Relaxed structures from a DFT study of CH2N(C)CHC adsorbed on Ni-terminated δ-Ni2Si(100) (axes b < a < c)

They can include metastable forms and reference structures, such as a clean host or a free molecule. Learned potentials proposed many of the starting structures, and made any amorphous part.

A slab (C4H3NNi48Si24), relaxed in rev-vdW-DF2 with the first 32 atoms held:
80
Lattice="10.2355 0 0 -0.551 10.2207 0 0 0 22.5" pbc="T T F"
Ni 0.311 1.679 6
Ni 7.85 4.234 6
Ni 5.154 6.789 6
Ni 2.457 9.344 6
Ni 4.737 0.949 6.646
Ni 2.041 3.504 6.646
Ni 9.58 6.059 6.646
Ni 6.883 8.614 6.646
Si 9.008 0.055 6.872
Si 6.311 2.61 6.872
Si 3.615 5.165 6.872
Si 0.918 7.72 6.872
Si 2.542 1.332 7.232
Si -0.155 3.887 7.232
Si 7.384 6.443 7.232
Si 4.687 8.998 7.232
Ni 8.507 2.226 7.459
Ni 5.81 4.782 7.459
Ni 3.114 7.337 7.459
Ni 0.417 9.892 7.459
Ni 6.777 0.401 8.104
Ni 4.081 2.956 8.104
Ni 1.384 5.511 8.104
Ni 8.923 8.067 8.104
Ni 0.762 2.154 8.508
Ni 8.3 4.709 8.508
Ni 5.604 7.264 8.508
Ni 2.907 9.819 8.508
Ni 9.268 0.329 9.154
Ni 6.571 2.884 9.154
Ni 3.874 5.439 9.154
Ni 1.178 7.994 9.154
Si 7.125 8.879 9.234
Si 4.992 1.244 9.442
Si 2.304 3.777 9.356
Si 9.845 6.322 9.366
Si 0.672 10.15 9.735
Si 8.718 2.477 9.796
Si 6.044 5 9.8
Si 3.33 7.587 9.804
Ni 0.087 4.137 9.931
Ni 7.63 6.689 9.89
Ni 4.906 9.254 9.922
Ni 2.779 1.582 9.96
Ni 4.451 3.417 10.544
Ni 1.797 5.953 10.535
Ni 7.136 0.887 10.591
Ni 9.479 8.483 10.586
Ni 0.345 1.696 11.03
Ni 7.926 4.303 11.004
Ni 5.137 6.74 11.069
Ni 2.422 9.416 11.071
Ni 6.832 8.508 11.409
Ni 2.002 3.488 11.584
Ni 9.524 6.095 11.629
Si 9.026 0.032 11.668
Ni 4.806 0.898 11.728
Ni 5.812 4.638 12.23
Si 7.324 6.38 12.223
Ni 3.034 7.331 12.223
Si 4.684 8.908 12.238
Si 2.537 1.307 12.278
Ni 8.482 2.268 12.287
Si -0.154 3.905 12.26
Si 3.567 5.125 12.265
Si 0.794 7.694 12.333
Ni 0.383 9.942 12.608
Si 6.172 2.45 12.83
Ni 3.983 2.951 12.919
Ni 1.353 5.498 12.902
Ni 7.048 0.047 13.013
Ni 8.735 8.206 12.962
C 7.419 1.683 13.914
C 8.093 9.69 13.879
C 0.555 0.383 14.486
N 9.352 0.482 14.502
C 8.693 1.718 14.487
H 1.008 1.339 14.774
H 9.127 2.532 15.074
H 0.358 9.78 15.118

A slab (C4H3NNi48Si24), relaxed in rev-vdW-DF2 with the first 32 atoms held:
80
Lattice="10.2355 0 0 -0.551 10.2207 0 0 0 22.5" pbc="T T F"
Ni 0.311 1.679 6
Ni 7.85 4.234 6
Ni 5.154 6.789 6
Ni 2.457 9.344 6
Ni 4.737 0.949 6.646
Ni 2.041 3.504 6.646
Ni 9.58 6.059 6.646
Ni 6.883 8.614 6.646
Si 9.008 0.055 6.872
Si 6.311 2.61 6.872
Si 3.615 5.165 6.872
Si 0.918 7.72 6.872
Si 2.542 1.332 7.232
Si -0.155 3.887 7.232
Si 7.384 6.443 7.232
Si 4.687 8.998 7.232
Ni 8.507 2.226 7.459
Ni 5.81 4.782 7.459
Ni 3.114 7.337 7.459
Ni 0.417 9.892 7.459
Ni 6.777 0.401 8.104
Ni 4.081 2.956 8.104
Ni 1.384 5.511 8.104
Ni 8.923 8.067 8.104
Ni 0.762 2.154 8.508
Ni 8.3 4.709 8.508
Ni 5.604 7.264 8.508
Ni 2.907 9.819 8.508
Ni 9.268 0.329 9.154
Ni 6.571 2.884 9.154
Ni 3.874 5.439 9.154
Ni 1.178 7.994 9.154
Si 5.005 1.21 9.312
Si 2.293 3.784 9.285
Si 7.148 8.89 9.338
Si 9.847 6.353 9.413
Si 8.733 2.482 9.781
Si 6.041 5.021 9.79
Si 3.309 7.582 9.782
Si 0.654 10.103 9.791
Ni 2.783 1.583 9.866
Ni 0.066 4.144 9.918
Ni 7.625 6.694 9.929
Ni 4.924 9.234 9.938
Ni 7.205 0.849 10.529
Ni 1.805 5.924 10.525
Ni 4.507 3.37 10.584
Ni 9.326 8.544 10.564
Ni 7.908 4.332 11.048
Ni 0.331 1.637 11.055
Ni 5.114 6.79 11.063
Ni 2.516 9.403 11.069
Ni 2.006 3.507 11.49
Ni 4.761 0.96 11.558
Ni 6.838 8.632 11.57
Ni 9.585 6.085 11.659
Si 2.462 1.415 12.113
Si 8.993 0.028 12.181
Ni 8.475 2.236 12.199
Si 6.248 2.61 12.236
Si -0.169 3.846 12.232
Si 3.555 5.073 12.193
Si 7.32 6.466 12.248
Si 4.654 8.771 12.215
Ni 5.78 4.766 12.261
Ni 2.935 7.284 12.266
Ni 0.477 9.807 12.329
Ni 6.794 0.509 12.938
Ni 1.376 5.363 12.934
Ni 3.969 2.849 13.018
Si 0.661 7.472 12.975
Ni 8.783 8.093 12.952
C 2.023 8.782 13.104
C 4.527 10.143 13.383
N 4.029 0.235 14.218
C 2.321 9.705 14.152
C 3.944 1.631 14.659
H 1.615 9.887 14.966
H 4.854 1.902 15.211
H 3.039 1.775 15.264

A slab (C4H3NNi48Si24), relaxed in rev-vdW-DF2 with the first 32 atoms held:
80
Lattice="10.2355 0 0 -0.551 10.2207 0 0 0 22.5" pbc="T T F"
Ni 0.311 1.679 6
Ni 7.85 4.234 6
Ni 5.154 6.789 6
Ni 2.457 9.344 6
Ni 4.737 0.949 6.646
Ni 2.041 3.504 6.646
Ni 9.58 6.059 6.646
Ni 6.883 8.614 6.646
Si 9.008 0.055 6.872
Si 6.311 2.61 6.872
Si 3.615 5.165 6.872
Si 0.918 7.72 6.872
Si 2.542 1.332 7.232
Si -0.155 3.887 7.232
Si 7.384 6.443 7.232
Si 4.687 8.998 7.232
Ni 8.507 2.226 7.459
Ni 5.81 4.782 7.459
Ni 3.114 7.337 7.459
Ni 0.417 9.892 7.459
Ni 6.777 0.401 8.104
Ni 4.081 2.956 8.104
Ni 1.384 5.511 8.104
Ni 8.923 8.067 8.104
Ni 0.762 2.154 8.508
Ni 8.3 4.709 8.508
Ni 5.604 7.264 8.508
Ni 2.907 9.819 8.508
Ni 9.268 0.329 9.154
Ni 6.571 2.884 9.154
Ni 3.874 5.439 9.154
Ni 1.178 7.994 9.154
Si 4.994 1.21 9.336
Si 7.146 8.871 9.349
Si 2.264 3.788 9.398
Si 9.844 6.314 9.378
Si 8.758 2.485 9.731
Si 6.054 5.054 9.719
Si 3.353 7.589 9.786
Si 0.665 10.14 9.784
Ni 2.8 1.604 9.932
Ni 4.924 9.241 9.949
Ni 7.634 6.693 9.952
Ni 0.051 4.122 10.093
Ni 7.236 0.774 10.522
Ni 1.792 5.976 10.53
Ni 9.375 8.496 10.54
Ni 4.484 3.492 10.551
Ni 0.413 1.73 11.003
Ni 7.792 4.304 11.025
Ni 2.525 9.438 11.045
Ni 5.211 6.723 11.079
Ni 4.741 0.966 11.59
Ni 9.569 6.03 11.633
Ni 6.842 8.57 11.583
Ni 2.034 3.483 11.677
Si 6.305 2.602 11.818
Ni 8.518 2.163 12.085
Si 3.574 5.159 12.136
Ni 3.109 7.377 12.192
Ni 0.412 9.895 12.218
Si 8.397 10.166 12.221
Si 2.562 1.351 12.288
Si 7.381 6.404 12.304
Si 0.86 7.691 12.29
Si 4.708 9.022 12.3
Si -0.101 3.955 12.532
Ni 5.794 4.782 12.602
Ni 1.445 5.573 12.909
Ni 8.891 8.04 12.899
Ni 6.796 0.415 12.971
Ni 4.162 2.992 12.991
C 8.859 3.199 13.627
C 5.763 3.421 13.872
N 6.676 2.741 14.557
C 8.014 3.356 14.648
C 6.574 1.309 14.752
H 5.573 1.051 15.117
H 7.37 0.965 15.425
H 8.167 3.962 15.545

A slab (C4H3NNi48Si24), relaxed in rev-vdW-DF2 with the first 32 atoms held:
80
Lattice="10.2355 0 0 -0.551 10.2207 0 0 0 22.5" pbc="T T F"
Ni 0.311 1.679 6
Ni 7.85 4.234 6
Ni 5.154 6.789 6
Ni 2.457 9.344 6
Ni 4.737 0.949 6.646
Ni 2.041 3.504 6.646
Ni 9.58 6.059 6.646
Ni 6.883 8.614 6.646
Si 9.008 0.055 6.872
Si 6.311 2.61 6.872
Si 3.615 5.165 6.872
Si 0.918 7.72 6.872
Si 2.542 1.332 7.232
Si -0.155 3.887 7.232
Si 7.384 6.443 7.232
Si 4.687 8.998 7.232
Ni 8.507 2.226 7.459
Ni 5.81 4.782 7.459
Ni 3.114 7.337 7.459
Ni 0.417 9.892 7.459
Ni 6.777 0.401 8.104
Ni 4.081 2.956 8.104
Ni 1.384 5.511 8.104
Ni 8.923 8.067 8.104
Ni 0.762 2.154 8.508
Ni 8.3 4.709 8.508
Ni 5.604 7.264 8.508
Ni 2.907 9.819 8.508
Ni 9.268 0.329 9.154
Ni 6.571 2.884 9.154
Ni 3.874 5.439 9.154
Ni 1.178 7.994 9.154
Si 9.833 6.321 9.286
Si 7.138 8.887 9.331
Si 4.995 1.228 9.354
Si 2.297 3.776 9.375
Si 8.735 2.46 9.773
Si 6.045 5.013 9.793
Si 3.352 7.583 9.777
Si 0.641 10.143 9.794
Ni 2.783 1.586 9.923
Ni 7.62 6.693 9.93
Ni 4.913 9.247 9.921
Ni 0.084 4.135 9.97
Ni 7.168 0.806 10.517
Ni 1.818 5.951 10.52
Ni 4.503 3.434 10.569
Ni 9.347 8.506 10.58
Ni 0.364 1.74 11.048
Ni 7.914 4.276 10.992
Ni 5.227 6.811 11.022
Ni 2.484 9.393 11.037
Ni 9.626 6.068 11.499
Ni 4.702 0.916 11.587
Ni 1.967 3.514 11.63
Ni 6.886 8.628 11.572
Ni 8.443 2.144 12.137
Si 3.572 5.095 12.193
Si 7.426 6.54 12.233
Ni 3.135 7.321 12.187
Si 0.9 7.725 12.178
Ni 0.397 9.913 12.245
Si 2.52 1.348 12.257
Si 6.224 2.516 12.277
Ni 5.776 4.705 12.335
Si 4.7 8.968 12.261
Si 8.397 10.195 12.326
Si 9.974 3.812 12.361
Ni 6.738 0.366 12.906
Ni 4.021 2.909 12.929
Ni 1.413 5.611 12.909
Ni 8.984 8.055 13.029
C 7 5.35 13.603
C -0.121 5.041 13.762
C 7.894 5.01 14.541
N 9.209 5.659 14.516
C 9.277 7.082 14.777
H 0.04 7.345 15.146
H 7.837 4.146 15.21
H 8.485 7.369 15.481

A slab (C4H3NNi48Si24), relaxed in rev-vdW-DF2 with the first 32 atoms held:
80
Lattice="10.2355 0 0 -0.551 10.2207 0 0 0 22.5" pbc="T T F"
Ni 0.311 1.679 6
Ni 7.85 4.234 6
Ni 5.154 6.789 6
Ni 2.457 9.344 6
Ni 4.737 0.949 6.646
Ni 2.041 3.504 6.646
Ni 9.58 6.059 6.646
Ni 6.883 8.614 6.646
Si 9.008 0.055 6.872
Si 6.311 2.61 6.872
Si 3.615 5.165 6.872
Si 0.918 7.72 6.872
Si 2.542 1.332 7.232
Si -0.155 3.887 7.232
Si 7.384 6.443 7.232
Si 4.687 8.998 7.232
Ni 8.507 2.226 7.459
Ni 5.81 4.782 7.459
Ni 3.114 7.337 7.459
Ni 0.417 9.892 7.459
Ni 6.777 0.401 8.104
Ni 4.081 2.956 8.104
Ni 1.384 5.511 8.104
Ni 8.923 8.067 8.104
Ni 0.762 2.154 8.508
Ni 8.3 4.709 8.508
Ni 5.604 7.264 8.508
Ni 2.907 9.819 8.508
Ni 9.268 0.329 9.154
Ni 6.571 2.884 9.154
Ni 3.874 5.439 9.154
Ni 1.178 7.994 9.154
Si 4.987 1.199 9.336
Si 9.839 6.325 9.314
Si 7.145 8.859 9.326
Si 2.264 3.781 9.35
Si 6.08 5.03 9.743
Si 8.753 2.479 9.775
Si 3.356 7.589 9.779
Si 0.655 10.148 9.787
Ni 2.794 1.596 9.928
Ni 4.922 9.236 9.946
Ni 0.049 4.147 10.026
Ni 7.636 6.665 9.954
Ni 7.234 0.749 10.532
Ni 4.456 3.499 10.527
Ni 1.81 5.975 10.514
Ni 9.353 8.526 10.53
Ni 0.402 1.766 11.006
Ni 2.506 9.425 11.038
Ni 5.217 6.706 11.073
Ni 7.874 4.278 11.31
Ni 9.641 6.15 11.549
Ni 6.841 8.539 11.546
Ni 4.711 0.931 11.601
Si 6.247 2.572 11.65
Ni 2.059 3.512 11.618
Si 3.585 5.176 12.131
Ni 8.452 2.025 12.175
Ni 3.119 7.379 12.187
Ni 0.399 9.925 12.217
Si 8.388 10.094 12.201
Si 2.54 1.376 12.291
Si 7.392 6.435 12.301
Si 0.891 7.744 12.325
Si 4.696 8.977 12.296
Si -0.014 4.064 12.377
Ni 5.793 4.758 12.562
Ni 1.482 5.624 12.917
Ni 8.906 8.027 12.922
Ni 6.743 0.284 12.975
Ni 4.114 3.007 12.963
C 8.6 3.69 13.107
C 5.732 3.363 13.786
C 8.088 2.905 14.125
N 6.686 2.623 14.355
C 6.409 1.229 14.696
H 8.719 2.548 14.946
H 5.382 1.139 15.062
H 7.143 0.866 15.433
